Tetragonal K2ZnSnTe4 from first principles

This crystal was built from Rb2ZnGeTe4 (I-42m; itself a constructed crystal) by replacing Ge by Sn, then replacing Rb by K.

We optimised the atoms and lattice with plane-wave r2SCAN in our DFT code, keeping the symmetry. We then ran the hybrid HSE06 (VASP) on the result. For comparison we relaxed it with PBEsol (our DFT code).

Computing times, on virtual CPUs of a shared AMD EPYC server
Method | k-points | One run
r2SCAN (our DFT code) | 5×5×5 | 78 s on 1 CPU
PBEsol (our DFT code) | 5×5×5 | 49 s on 1 CPU
DD-PBE0 (VASP) | 3×3×3 | not given
HSE06 (VASP) | 3×3×3 | not given
One run is the wall time to compute the 8-atom cell from scratch, at fixed geometry with those k-points, plus any analysis of its bands, orbitals and charges, which differs between methods. One run of DD-PBE0 (VASP) leaves out the run for its permittivity.

Spin-orbit coupling is left out of the properties listed below, though the crystal holds Te.

The crystal is tetragonal (I-42m). Its primitive cell in JSON:
{"lattice_angstrom": [[-4.3458, 4.3458, 3.5785], [4.3458, -4.3458, 3.5785], [4.3458, 4.3458, -3.5785]], "species": ["Zn", "Sn", "K", "K", "Te", "Te", "Te", "Te"], "fractional": [[0.0, 0.0, 0.0], [0.5, 0.5, 0.0], [0.0, 0.5, 0.5], [0.5, 0.0, 0.5], [0.9258, 0.9258, 0.3386], [0.4128, 0.0742, 0.0], [0.5872, 0.5872, 0.6614], [0.0742, 0.4128, 0.0]]}

Zn has 4 Te at 2.71 Å; Sn has 4 Te at 2.77 Å.

Property | Method and value
Band gap (eV) | r2SCAN gives 0.94, HSE06 gives 1.36, PBEsol gives 0.48
Formation energy (eV/atom) | r2SCAN gives −0.776, PBEsol gives −0.604
Volume per atom (Å³) | r2SCAN gives 33.79, PBEsol gives 31.89
Bulk modulus (GPa) | PBEsol gives 20
Harmonic-mean electron mass (m_e) | r2SCAN gives 0.325, PBEsol gives 0.263
Harmonic-mean hole mass (m_e) | r2SCAN gives 0.63, PBEsol gives 0.57

In r2SCAN the gap is indirect; the valence edge is mainly Te p; the conduction edge is mainly Te p and Sn s.

At 0 K, r2SCAN finds no imaginary vibration at the zone centre.